Relaxed structures from a DFT study of the reaction Si-O + H2O → Si-OH + H-O of one molecule with one Si-O bond in amorphous SiO2

They can include metastable forms, forms that only their symmetry keeps from distorting, and reference structures, such as a clean host or a free molecule. Many lattices were held, and may come from another functional. Learned potentials proposed many of the starting structures, and made any amorphous part.

A cell of the film with the gas or its products, at a minimum along the reaction's path (2 H, 73 O and 36 Si atoms), relaxed in r2SCAN+rVV10:
111
Lattice="11.3752 -0.1831 0.0838 -0.1831 11.777 0.3769 0.0838 0.3769 11.9592" pbc="T T T"
O 2.415 0.182 0.29
Si 6.574 1.888 0.265
Si 2.926 10.507 0.486
Si 1.807 1.629 0.698
O 10.879 10.855 0.675
O 5.272 1.712 1.21
O 7.774 2.42 1.183
Si 3.929 5.675 1.301
O 0.373 1.701 1.433
O 4.537 4.209 1.572
Si 9.674 5.718 1.747
O 2.803 2.292 1.778
O 5.031 6.694 1.878
O 3.486 9.97 1.884
O 2.494 5.876 2
O 9.098 9.695 2.004
Si 4.326 2.698 2.084
O 11.239 5.554 2.126
Si 10.572 10.323 2.186
O 8.833 4.477 2.346
O 9.113 7.066 2.388
O 6.847 8.447 2.474
Si 8.335 2.965 2.586
O 0.245 9.374 2.587
Si 8.434 8.452 2.766
Si 10.976 1.291 2.912
O 9.543 1.982 2.943
Si 1.194 5.892 2.95
Si 5.669 7.515 3.084
O 10.608 11.46 3.346
Si 3.733 9.788 3.45
O 4.655 2.611 3.67
O 7.245 2.879 3.78
O 1.163 7.268 3.808
O 4.534 8.426 3.763
O 1.307 4.634 3.973
Si 0.928 8.86 3.972
O 4.638 11.025 3.964
O 0.41 2.123 4.074
O 6.28 6.556 4.233
O 2.314 9.669 4.207
O 8.763 8.687 4.319
Si 5.942 2.434 4.649
Si 0.402 3.581 4.796
O 10.273 4.013 4.98
O 7.102 10.55 5.057
O 5.982 0.914 5.19
O 0.013 9.181 5.245
O 8.588 6.067 5.342
Si 5.609 11.13 5.259
Si 7.09 6.65 5.633
Si 8.033 9.35 5.587
O 5.858 3.304 6.011
Si 9.424 4.876 6.051
O 7.131 8.158 6.216
O 0.962 3.373 6.295
O 4.954 10.197 6.405
O 9.192 9.844 6.585
Si 10.746 9.41 6.743
O 8.335 3.915 6.768
O 6.394 5.729 6.754
Si 6.749 4.171 7.044
O 10.458 5.519 7.108
O 2.692 11.13 7.153
O 0.098 10.874 7.305
O 2.985 8.509 7.365
Si 3.751 9.95 7.433
Si 0.635 2.616 7.667
O 10.864 8.126 7.713
O 1.544 1.296 7.814
O 10.446 1.917 7.866
O 1.369 6.498 7.979
Si 11.134 6.581 8.11
Si 1.393 11.475 8.051
Si 2.535 7.469 8.543
O 6.493 3.896 8.604
O 0.89 3.602 8.929
O 4.319 10.055 8.922
O 3.859 6.729 9.104
Si 9.952 1.274 9.269
O 8.37 0.948 9.362
O 1.603 10.783 9.5
O 10.47 6.425 9.571
O 8.223 8.036 9.573
H 9.158 8.242 9.714
O 1.827 8.206 9.814
O 10.568 11.672 9.961
Si 6.889 4.511 10.055
H 7.738 8.709 10.068
O 8.498 4.751 10.202
O 6.486 10.683 10.152
O 6.081 5.893 10.305
Si 5.051 9.973 10.331
Si 4.784 6.843 10.439
O 10.452 2.214 10.493
Si 0.367 3.395 10.46
Si 1.246 9.54 10.471
Si 9.845 5.5 10.736
O 5.214 8.4 10.716
O 11.005 9.305 10.833
Si 7.523 11.698 10.832
O 6.392 3.373 11.088
O 11.098 4.543 11.159
Si 10.289 10.713 11.241
O 1.639 2.864 11.306
O 8.682 10.702 11.393
O 4.251 10.873 11.41
O 7.024 0.816 11.607
O 3.877 6.333 11.681
O 1.945 9.797 11.899
O 9.524 6.272 12.113

A cell of the film after the reaction (2 H, 73 O and 36 Si atoms), relaxed in r2SCAN+rVV10:
111
Lattice="11.3752 -0.1831 0.0838 -0.1831 11.777 0.3769 0.0838 0.3769 11.9592" pbc="T T T"
Si 6.305 2.149 0.164
O 2.496 0.187 0.358
O 10.772 10.434 0.51
Si 3.043 10.539 0.482
Si 1.868 1.645 0.679
H 8.088 10.672 0.796
O 7.659 2.329 1.015
O 0.357 1.688 1.249
O 5.138 1.848 1.231
Si 3.889 5.701 1.292
Si 9.63 5.695 1.619
O 4.476 4.29 1.786
O 2.36 5.831 1.801
O 2.716 2.347 1.869
O 3.644 9.968 1.857
O 4.845 6.802 1.957
O 8.802 4.403 2.11
O 8.909 7.029 2.134
O 8.934 9.73 2.09
Si 10.498 10.186 2.081
Si 4.235 2.761 2.211
O 11.141 5.615 2.164
Si 8.285 2.899 2.386
O 6.733 8.457 2.553
O 0.066 9.186 2.572
Si 10.941 1.245 2.712
O 9.483 1.892 2.716
Si 8.332 8.386 2.736
Si 1.163 5.866 2.887
O 10.664 11.407 3.137
Si 5.55 7.54 3.175
Si 3.712 9.83 3.449
O 7.235 2.891 3.626
O 4.643 2.576 3.771
O 1.278 7.23 3.758
O 0.326 2.087 3.9
O 1.253 4.588 3.898
O 4.459 8.469 3.903
Si 0.905 8.799 3.908
O 2.213 9.752 4.035
O 4.62 11.049 4.006
O 6.183 6.54 4.276
O 8.778 8.475 4.28
Si 6.032 2.41 4.613
Si 0.323 3.51 4.682
O 10.196 3.952 4.879
O 7.172 10.433 4.899
O 6.192 0.879 5.09
O 0.056 9.051 5.239
Si 5.726 11.104 5.194
O 8.535 5.971 5.274
Si 8.086 9.253 5.516
Si 7.07 6.596 5.632
O 6.045 3.236 6.006
Si 9.463 4.862 6
O 0.812 3.234 6.196
O 7.183 8.101 6.227
O 5.16 10.227 6.42
O 9.246 9.79 6.493
Si 10.792 9.348 6.717
O 6.42 5.678 6.782
O 8.45 3.962 6.899
O 10.606 5.57 6.899
Si 6.835 4.137 7.094
O 2.785 10.978 7.066
O 0.185 10.807 7.236
O 3.301 8.422 7.301
Si 3.945 9.916 7.409
O 1.691 1.228 7.622
Si 0.626 2.433 7.575
O 10.874 8.093 7.729
O 10.529 1.553 7.879
O 1.484 6.558 7.946
Si 1.505 11.402 7.947
Si 11.234 6.546 8.026
Si 2.74 7.439 8.478
O 6.491 3.888 8.651
O 0.891 3.448 8.821
O 4.47 10.156 8.898
O 3.997 6.62 9.077
Si 9.999 0.934 9.296
O 8.395 1.125 9.411
O 10.549 6.198 9.443
O 1.646 10.848 9.462
O 2.215 8.294 9.742
O 10.081 11.128 9.9
Si 6.891 4.646 10.039
O 6.324 6.161 10.129
O 8.512 4.67 10.175
O 6.622 10.768 10.23
Si 5.178 10.052 10.326
O 10.851 1.699 10.45
Si 0.483 3.152 10.373
Si 4.907 6.902 10.402
Si 1.468 9.54 10.406
Si 7.497 0.301 10.495
Si 9.93 5.315 10.634
O 5.23 8.471 10.697
O 11.295 8.988 10.664
O 6.391 1.305 11.085
O 11.03 4.213 11.063
Si 10.19 10.085 11.142
O 1.822 2.863 11.25
O 6.178 3.872 11.262
H 9.034 8.224 11.376
O 8.866 9.179 11.406
O 4.341 10.945 11.385
O 4.093 6.27 11.657
O 2.076 9.835 11.868
O 9.682 6.222 11.956
O 8.349 11.701 12.055

A cell of the film with the gas or its products, at a minimum along the reaction's path (2 H, 73 O and 36 Si atoms), relaxed in r2SCAN+rVV10:
111
Lattice="11.3752 -0.1831 0.0838 -0.1831 11.777 0.3769 0.0838 0.3769 11.9592" pbc="T T T"
Si 6.41 2.016 0.274
O 2.511 0.216 0.391
Si 3.048 10.557 0.576
O 10.934 10.651 0.59
Si 1.821 1.641 0.738
O 7.69 2.402 1.158
O 5.172 1.753 1.274
O 0.346 1.649 1.396
Si 3.966 5.656 1.394
O 4.574 4.229 1.817
Si 9.664 5.6 1.794
O 2.734 2.373 1.86
O 9.199 9.466 1.919
O 2.472 5.824 1.965
O 4.984 6.737 1.998
O 3.632 10.025 1.968
Si 10.649 10.165 2.1
Si 4.266 2.703 2.222
O 11.235 5.566 2.161
O 8.932 4.297 2.391
O 8.968 6.879 2.444
O 6.858 8.451 2.507
Si 8.309 2.828 2.58
O 0.304 9.232 2.592
Si 8.449 8.348 2.768
Si 10.931 1.157 2.853
O 9.446 1.745 2.884
Si 1.208 5.83 2.963
Si 5.693 7.544 3.174
O 10.655 11.318 3.259
Si 3.779 9.814 3.543
O 4.62 2.506 3.793
O 7.222 2.792 3.782
O 1.285 4.531 3.938
O 1.256 7.179 3.864
O 4.602 8.473 3.895
O 0.318 2.036 4.024
Si 0.982 8.772 3.991
O 4.634 11.062 4.112
O 2.332 9.639 4.228
O 6.346 6.589 4.306
O 8.809 8.651 4.306
Si 5.955 2.381 4.72
Si 0.378 3.479 4.768
O 10.271 3.948 5.034
O 7.152 10.524 5.055
O 6.056 0.886 5.325
O 0.063 9.055 5.273
O 8.657 6.033 5.413
Si 5.674 11.109 5.353
Si 8.12 9.35 5.578
Si 7.173 6.65 5.696
O 5.904 3.318 6.039
Si 9.473 4.829 6.127
O 0.974 3.245 6.249
O 7.274 8.155 6.294
O 9.291 9.887 6.543
O 5.09 10.133 6.501
O 6.461 5.738 6.818
Si 10.814 9.362 6.753
O 8.367 3.902 6.868
Si 6.775 4.166 7.101
O 10.526 5.457 7.184
O 2.834 11.102 7.232
O 0.262 10.76 7.309
O 3.095 8.494 7.486
Si 3.884 9.924 7.535
Si 0.656 2.51 7.638
O 10.781 8.086 7.748
O 1.612 1.234 7.816
O 10.492 1.76 7.838
O 1.363 6.556 8.141
Si 1.504 11.416 8.096
Si 11.12 6.571 8.192
O 6.452 3.893 8.654
Si 2.596 7.476 8.665
O 0.918 3.521 8.882
O 4.493 10.09 9.005
Si 9.968 1.082 9.226
O 3.905 6.682 9.193
O 8.34 1.027 9.315
O 10.352 6.429 9.626
O 1.694 10.813 9.582
O 10.343 11.35 9.825
O 2.011 8.253 9.951
Si 6.864 4.555 10.079
O 8.486 4.655 10.219
O 6.238 6.046 10.236
H 9.281 8.366 10.273
O 6.67 10.603 10.335
O 10.625 1.951 10.44
Si 0.419 3.256 10.411
Si 5.162 9.991 10.444
Si 4.856 6.853 10.502
H 7.97 9.339 10.525
Si 1.364 9.581 10.586
Si 9.842 5.378 10.758
O 5.242 8.411 10.822
O 8.885 9.095 10.785
O 11.167 9.217 10.886
Si 7.503 11.903 10.9
O 11.078 4.391 11.077
O 6.217 3.615 11.216
Si 10.106 10.487 11.226
O 1.698 2.847 11.316
O 6.72 1.037 11.409
O 4.368 10.929 11.486
O 8.714 11.293 11.743
O 4.052 6.224 11.755
O 2.093 9.832 11.999
O 9.524 6.121 12.152

A cell of the film with the gas or its products, at a minimum along the reaction's path (2 H, 73 O and 36 Si atoms), relaxed in r2SCAN+rVV10:
111
Lattice="11.3752 -0.1831 0.0838 -0.1831 11.777 0.3769 0.0838 0.3769 11.9592" pbc="T T T"
O 2.457 0.167 0.309
Si 6.602 1.861 0.293
Si 2.962 10.489 0.51
Si 1.845 1.61 0.725
O 10.901 10.83 0.707
O 5.305 1.691 1.244
O 7.81 2.389 1.203
Si 3.959 5.656 1.327
O 0.412 1.67 1.463
O 4.573 4.191 1.596
O 2.837 2.277 1.806
Si 9.704 5.702 1.77
O 5.053 6.679 1.911
O 3.513 9.95 1.911
O 2.522 5.849 2.023
O 9.116 9.676 2.038
Si 4.36 2.683 2.113
O 11.267 5.543 2.158
Si 10.594 10.298 2.218
O 8.865 4.454 2.359
O 9.13 7.043 2.414
O 6.868 8.428 2.525
Si 8.371 2.942 2.603
O 0.262 9.345 2.618
Si 8.458 8.429 2.8
Si 11.011 1.267 2.94
O 9.581 1.963 2.963
Si 1.225 5.873 2.978
Si 5.686 7.495 3.124
O 10.636 11.436 3.377
Si 3.755 9.773 3.478
O 4.689 2.599 3.7
O 7.281 2.857 3.799
O 1.204 7.249 3.837
O 4.548 8.408 3.799
O 1.336 4.614 3.999
Si 0.955 8.839 4.001
O 4.665 11.008 3.989
O 0.441 2.102 4.102
O 2.334 9.662 4.232
O 6.287 6.532 4.274
O 8.797 8.661 4.352
Si 5.981 2.415 4.672
Si 0.427 3.562 4.82
O 10.298 3.998 4.995
O 7.131 10.525 5.078
O 6.019 0.894 5.21
O 0.041 9.152 5.277
Si 5.639 11.111 5.282
O 8.606 6.043 5.358
Si 8.06 9.327 5.615
Si 7.112 6.627 5.666
O 5.908 3.283 6.035
Si 9.454 4.862 6.069
O 7.157 8.137 6.246
O 0.976 3.359 6.323
O 4.986 10.183 6.433
O 9.217 9.822 6.616
O 8.377 3.9 6.801
O 6.429 5.706 6.794
Si 10.773 9.395 6.772
Si 6.79 4.149 7.077
O 10.492 5.519 7.114
O 2.718 11.113 7.171
O 0.124 10.866 7.322
O 3.02 8.492 7.391
Si 3.779 9.936 7.457
Si 0.659 2.599 7.695
O 1.574 1.282 7.836
O 10.893 8.119 7.754
O 10.472 1.899 7.9
O 1.399 6.485 8
Si 11.164 6.568 8.131
Si 1.421 11.462 8.07
O 6.53 3.866 8.634
Si 2.567 7.452 8.568
O 4.342 10.048 8.948
O 0.917 3.584 8.958
O 3.887 6.704 9.128
Si 9.982 1.256 9.304
O 8.399 0.933 9.396
O 1.629 10.765 9.517
O 10.496 6.396 9.587
O 8.246 7.985 9.616
H 9.18 8.222 9.706
O 1.862 8.188 9.839
H 7.758 8.701 10.044
O 10.595 11.651 9.992
Si 6.919 4.484 10.085
O 8.526 4.729 10.238
O 6.519 10.662 10.162
O 6.107 5.864 10.329
Si 5.084 9.953 10.351
O 10.484 2.197 10.526
Si 0.398 3.379 10.49
Si 4.814 6.82 10.462
Si 1.276 9.524 10.492
O 5.247 8.378 10.726
Si 9.874 5.482 10.762
O 11.036 9.285 10.856
Si 7.549 11.676 10.857
O 6.419 3.345 11.117
O 11.128 4.527 11.187
O 1.671 2.851 11.337
Si 10.316 10.69 11.271
O 8.708 10.678 11.418
O 4.292 10.848 11.44
O 7.043 0.786 11.633
O 3.909 6.319 11.708
O 1.977 9.786 11.919
O 9.56 6.261 12.136

A cell of the film after the reaction (2 H, 73 O and 36 Si atoms), relaxed in r2SCAN+rVV10:
111
Lattice="11.3752 -0.1831 0.0838 -0.1831 11.777 0.3769 0.0838 0.3769 11.9592" pbc="T T T"
Si 6.401 2.108 0.257
O 2.451 0.174 0.425
Si 3.005 10.533 0.553
O 10.81 10.473 0.57
Si 1.82 1.636 0.734
O 7.71 2.342 1.155
O 5.171 1.826 1.262
O 0.326 1.697 1.351
Si 3.927 5.692 1.369
O 4.495 4.263 1.827
Si 9.642 5.646 1.77
O 2.725 2.341 1.877
O 2.418 5.874 1.912
O 3.599 9.948 1.922
O 4.946 6.757 1.996
O 9.035 9.636 2.113
Si 10.56 10.165 2.136
Si 4.247 2.731 2.232
O 11.189 5.614 2.223
O 8.879 4.345 2.342
O 8.919 6.956 2.325
Si 8.309 2.855 2.559
O 6.781 8.463 2.604
O 0.18 9.193 2.608
Si 10.947 1.205 2.829
Si 8.378 8.37 2.821
O 9.469 1.805 2.897
Si 1.195 5.871 2.967
Si 5.615 7.524 3.218
O 10.71 11.366 3.229
Si 3.733 9.794 3.51
O 4.626 2.534 3.799
O 7.224 2.84 3.764
O 1.294 4.572 3.944
O 1.275 7.214 3.874
O 4.488 8.428 3.924
O 0.35 2.077 3.993
Si 0.937 8.795 3.986
O 4.646 11.014 4.053
O 2.263 9.713 4.166
O 6.253 6.543 4.334
O 8.779 8.508 4.375
Si 5.977 2.38 4.703
Si 0.377 3.511 4.756
O 10.263 3.97 5.017
O 7.166 10.453 5.024
O 6.105 0.858 5.221
O 0.04 9.074 5.283
Si 5.699 11.081 5.285
O 8.589 5.989 5.407
Si 8.083 9.265 5.613
Si 7.105 6.599 5.712
O 5.942 3.237 6.078
Si 9.455 4.827 6.125
O 0.938 3.261 6.246
O 7.189 8.102 6.32
O 5.11 10.166 6.477
O 9.244 9.794 6.593
O 6.421 5.672 6.835
Si 10.796 9.36 6.771
O 8.389 3.885 6.906
Si 6.788 4.117 7.14
O 10.512 5.494 7.162
O 2.78 11.006 7.151
O 0.19 10.819 7.283
O 3.188 8.427 7.379
Si 3.894 9.895 7.476
Si 0.672 2.472 7.616
O 1.696 1.237 7.721
O 10.548 1.633 7.841
O 10.903 8.097 7.779
O 1.445 6.508 8.05
Si 1.49 11.418 8.02
Si 11.204 6.554 8.157
Si 2.67 7.441 8.569
O 6.471 3.887 8.705
O 0.921 3.477 8.866
O 4.417 10.092 8.973
Si 9.973 0.993 9.23
O 3.958 6.68 9.169
O 8.346 1.095 9.271
O 1.617 10.848 9.533
O 10.554 6.418 9.651
O 2.059 8.272 9.819
O 10.184 11.213 9.883
Si 6.908 4.64 10.082
O 8.536 4.74 10.145
O 6.287 6.133 10.203
O 6.589 10.743 10.266
O 10.713 1.823 10.427
Si 0.441 3.188 10.397
H 10.762 8.264 10.447
Si 5.14 10.047 10.396
Si 7.594 0.25 10.463
Si 4.892 6.904 10.485
Si 1.406 9.57 10.484
Si 9.909 5.378 10.733
O 5.238 8.47 10.802
O 11.19 9.077 10.78
O 11.061 4.298 11.065
O 8.934 9.057 11.244
O 6.589 1.214 11.252
O 1.744 2.824 11.295
O 6.282 3.803 11.309
Si 9.808 10.46 11.323
H 7.987 9.175 11.379
O 4.302 10.946 11.448
O 4.074 6.267 11.73
O 8.565 11.491 11.811
O 2.032 9.832 11.934
O 9.61 6.121 12.121

A cell of the film with the gas or its products, at a minimum along the reaction's path (2 H, 73 O and 36 Si atoms), relaxed in r2SCAN+rVV10:
111
Lattice="11.7281 0.0129 -0.0083 0.0129 11.4017 0.174 -0.0083 0.174 11.5722" pbc="T T T"
Si 3.406 1.775 0.189
O 2.466 0.472 0.255
Si 11.461 8.766 0.287
Si 2.34 10.264 0.263
O 3.739 5.197 0.373
O 0.762 9.968 0.499
Si 5.361 5.32 0.65
O 8.926 6.521 0.775
O 7.802 11.145 0.926
O 11.313 3.308 1.025
H 7.641 4.179 1.076
O 3.167 9.402 1.367
O 5.806 9.459 1.474
O 6.947 4.682 1.552
O 3.793 2.342 1.66
O 10.871 8.131 1.667
Si 9.376 7.54 1.946
Si 7.286 9.96 1.896
O 8.306 8.729 2.024
O 5.077 5.952 2.193
Si 4.438 9.738 2.305
H 7.288 5.102 2.359
Si 0.014 3.652 2.543
O 4.278 11.295 2.645
Si 4.41 1.426 2.844
O 1.534 3.203 2.783
O 11.601 5.252 2.91
O 5.995 1.708 3.046
O 8.618 1.378 3.311
O 9.419 6.655 3.311
O 7.134 10.633 3.363
O 10.729 2.847 3.475
Si 7.168 0.76 3.668
Si 4.722 5.579 3.713
O 4.52 9.008 3.727
O 3.745 4.303 3.827
Si 2.612 3.176 3.995
Si 10.744 6.032 4.041
O 3.459 1.786 4.106
O 8.247 3.79 4.133
Si 9.328 2.561 4.165
O 6.177 5.355 4.427
O 3.961 6.697 4.588
O 11.444 7.283 4.808
Si 4.07 8.228 5.056
Si 7.212 4.437 5.225
O 10.4 4.968 5.23
O 6.972 0.746 5.261
O 1.704 3.302 5.324
O 2.628 8.794 5.543
O 9.591 2.135 5.695
O 6.369 3.26 5.938
O 9.576 8.815 5.991
Si 10.883 7.879 6.222
O 8.071 5.275 6.324
O 5.104 8.365 6.298
Si 6.554 1.741 6.455
Si 9.663 5.272 6.663
Si 1.949 3.658 6.867
O 2.176 5.26 6.925
O 0.385 8.623 6.946
O 9.302 11.138 6.875
O 5.165 1.19 7.012
Si 9.249 1.289 7.035
Si 1.988 8.813 7.028
O 10.274 6.682 7.141
Si 8.797 9.647 7.145
O 7.186 9.536 7.214
O 3.252 2.925 7.419
O 7.762 1.705 7.538
Si 5.786 8.844 7.684
O 0.706 3.232 7.789
O 9.969 4.193 7.809
O 2.313 10.189 7.802
O 2.749 7.632 7.877
O 10.36 1.641 8.144
Si 4.274 1.935 8.133
Si 2.266 6.145 8.267
Si 10.983 3.102 8.439
O 4.841 9.891 8.499
O 9.343 9.147 8.593
O 6.087 7.612 8.718
O 3.495 0.748 8.902
O 0.772 6.32 8.856
Si 3.416 10.537 8.943
O 5.301 2.809 9.031
O 3.136 5.358 9.384
O 7.959 6.161 9.949
O 11.08 3.265 10.034
Si 6.822 7.328 10.144
Si 8.889 9.603 10.071
O 8.54 11.192 10.054
O 10.518 6.035 10.398
Si 0.342 6.365 10.402
O 2.885 9.997 10.375
O 7.602 8.723 10.549
O 7.307 2.017 10.647
Si 5.841 2.685 10.559
O 2.736 3.141 10.882
Si 2.739 4.773 10.867
Si 9.088 5.779 11.032
O 0.558 7.826 11.037
Si 8.303 0.839 11.102
O 10.133 9.404 11.063
O 4.865 1.548 11.201
O 1.239 5.295 11.207
O 5.755 4.119 11.272
O 5.882 6.787 11.337
Si 10.278 3.107 11.423
O 9.04 4.203 11.478
O 9.659 1.619 11.558

A cell of the film after the reaction (2 H, 73 O and 36 Si atoms), relaxed in r2SCAN+rVV10:
111
Lattice="11.7281 0.0129 -0.0083 0.0129 11.4017 0.174 -0.0083 0.174 11.5722" pbc="T T T"
O 9.68 1.442 0.1
Si 3.525 1.712 0.095
H 6.685 3.772 0.14
O 2.464 0.495 0.19
O 4.108 5.138 0.345
Si 2.305 10.279 0.299
O 0.665 7.325 0.362
Si 11.488 8.666 0.506
O 0.724 9.945 0.485
Si 5.386 5.924 0.924
O 9.095 6.458 0.879
O 7.982 10.909 0.879
O 11.362 3.3 1.014
O 6.612 4.919 1.352
O 5.671 9.669 1.446
O 3.074 9.48 1.487
O 3.815 2.319 1.564
O 10.565 8.502 1.835
Si 7.217 9.892 1.865
Si 9.252 7.549 2.049
O 7.938 8.469 2.048
H 6.994 4.944 2.24
O 4.901 6.583 2.335
Si 4.362 9.84 2.395
Si 11.726 3.658 2.538
Si 4.42 1.511 2.82
O 6.036 1.681 2.838
O 1.519 3.23 2.85
O 11.543 5.249 2.889
O 4.126 11.355 2.871
O 8.613 1.366 3.322
O 7.174 10.607 3.313
O 9.385 6.69 3.418
O 10.704 2.844 3.479
Si 7.149 0.745 3.574
O 3.659 4.597 3.595
Si 4.666 5.835 3.768
O 4.56 9.025 3.763
Si 2.66 3.396 3.988
O 8.192 3.831 4.016
O 3.622 2.09 4.103
Si 9.272 2.602 4.133
Si 10.723 6.009 4.058
O 6.145 5.413 4.316
O 3.957 6.787 4.846
O 11.48 7.231 4.814
O 6.774 0.73 5.13
Si 7.164 4.458 5.126
Si 4.086 8.365 5.146
O 10.381 4.929 5.235
O 1.861 3.593 5.373
O 2.643 8.982 5.554
O 9.421 2.244 5.702
O 6.278 3.278 5.791
O 9.589 8.83 5.891
Si 10.868 7.865 6.191
Si 6.333 1.739 6.299
O 8.033 5.227 6.274
O 5.139 8.522 6.357
Si 9.624 5.253 6.655
O 9.27 11.184 6.742
O 4.871 1.25 6.755
O 0.376 8.591 6.923
Si 9.043 1.308 6.975
Si 1.786 3.669 6.976
Si 1.97 8.798 7.015
O 10.22 6.684 7.107
Si 8.84 9.677 7.06
O 7.237 9.615 7.255
O 7.509 1.597 7.409
O 1.658 5.228 7.366
O 0.506 2.904 7.586
O 3.112 3.031 7.609
O 2.785 7.547 7.687
Si 5.849 8.923 7.745
O 9.961 4.241 7.854
O 2.269 10.09 7.921
Si 4.133 1.885 8.049
O 10.028 1.663 8.189
Si 10.864 3.017 8.419
O 9.491 9.122 8.436
Si 2.23 6.255 8.468
O 4.866 9.919 8.585
O 6.215 7.676 8.742
O 3.393 0.706 8.86
O 5.351 2.515 8.886
Si 3.398 10.489 9.005
O 3.293 5.477 9.418
O 1.035 6.837 9.385
O 11.118 3.136 10.007
Si 9.239 9.437 9.989
O 8.077 6.232 10.069
Si 6.975 7.437 10.163
O 9.206 11.03 10.175
O 7.399 1.435 10.335
Si 6.022 2.257 10.33
O 7.825 8.797 10.494
O 2.917 9.951 10.456
O 10.726 5.906 10.585
O 3.043 3.137 10.749
Si 0.524 6.331 10.829
O 10.476 8.846 10.814
O 6.219 3.743 10.874
Si 3.028 4.758 10.864
Si 8.543 0.613 11.093
Si 9.213 5.74 11.119
O 4.955 1.33 11.155
O 1.516 5.15 11.315
Si 10.314 3.077 11.418
O 9.083 4.15 11.418
O 5.928 7.133 11.369

A cell of the film with the gas or its products, at a minimum along the reaction's path (2 H, 73 O and 36 Si atoms), relaxed in r2SCAN+rVV10:
111
Lattice="11.7281 0.0129 -0.0083 0.0129 11.4017 0.174 -0.0083 0.174 11.5722" pbc="T T T"
Si 3.417 1.843 0.283
Si 11.5 8.792 0.26
Si 2.388 10.319 0.321
O 2.49 0.53 0.351
O 3.643 5.306 0.405
Si 5.246 5.399 0.529
O 0.824 9.96 0.576
O 8.801 6.445 0.872
O 7.844 11.159 0.968
O 11.368 3.286 1.09
O 3.256 9.479 1.413
O 10.899 8.009 1.556
O 5.892 9.408 1.6
O 3.921 2.468 1.701
Si 9.4 7.485 1.961
Si 7.375 9.967 1.961
O 5.476 5.637 2.113
O 8.416 8.753 2.061
O 4.453 0.041 2.318
Si 4.519 9.851 2.354
Si 0.112 3.661 2.589
Si 4.587 1.529 2.846
O 1.656 3.248 2.791
O 11.693 5.261 2.954
O 6.169 1.775 3.088
O 8.781 1.345 3.417
O 9.518 6.676 3.36
O 7.231 10.66 3.418
O 10.884 2.84 3.561
Si 7.302 0.784 3.732
Si 4.96 5.558 3.664
O 3.85 4.398 3.84
O 4.477 9.334 3.869
Si 2.75 3.228 3.995
O 3.63 1.85 4.114
Si 10.838 6.051 4.083
Si 9.48 2.554 4.248
O 8.381 3.752 4.228
O 4.246 6.868 4.272
O 6.331 5.377 4.485
O 11.523 7.313 4.852
Si 4.155 8.277 5.038
O 7.053 0.755 5.32
O 1.843 3.3 5.329
Si 7.336 4.434 5.279
O 10.518 4.988 5.28
O 2.67 8.618 5.6
O 9.773 2.136 5.778
O 6.456 3.266 5.974
O 9.635 8.846 6.029
Si 10.944 7.907 6.258
O 5.157 8.407 6.315
O 8.19 5.238 6.411
Si 6.674 1.766 6.513
Si 9.785 5.274 6.716
Si 2.044 3.66 6.875
O 2.138 5.271 6.937
O 0.435 8.658 6.999
O 9.407 11.162 6.95
Si 9.379 1.312 7.11
Si 2.046 8.785 7.084
O 5.315 1.23 7.155
O 10.33 6.715 7.177
O 7.239 9.629 7.203
Si 8.858 9.682 7.178
O 4.956 5.556 7.287
O 3.399 3.005 7.43
O 7.892 1.76 7.582
H 5.538 6.188 7.737
Si 5.848 8.935 7.678
O 0.845 3.137 7.811
H 5.058 4.731 7.784
O 2.413 10.193 7.796
O 10.148 4.212 7.864
O 2.744 7.634 8.014
Si 4.367 2.002 8.202
O 10.462 1.644 8.25
Si 2.267 6.121 8.296
Si 11.131 3.095 8.5
O 4.906 9.94 8.545
O 9.343 9.154 8.638
O 6.196 7.684 8.692
O 3.543 0.809 8.917
O 0.745 6.249 8.861
Si 3.468 10.591 8.967
O 5.332 2.948 9.135
O 3.066 5.305 9.451
O 7.912 6.135 10.016
O 11.244 3.28 10.093
Si 8.914 9.648 10.111
O 8.507 11.223 10.077
Si 6.86 7.373 10.154
Si 0.29 6.44 10.385
O 2.925 10.092 10.413
O 10.451 6.214 10.468
O 7.655 8.73 10.616
O 7.327 2.05 10.731
Si 5.892 2.762 10.662
Si 2.612 4.815 10.94
O 0.593 7.939 10.895
O 2.667 3.197 11.028
Si 8.34 0.865 11.145
Si 9.057 5.759 11.101
O 10.178 9.533 11.09
O 4.856 1.646 11.226
O 1.143 5.39 11.282
O 5.78 6.858 11.251
Si 10.367 3.111 11.447
O 9.136 4.182 11.428
O 9.727 1.619 11.539
O 5.875 4.188 11.464
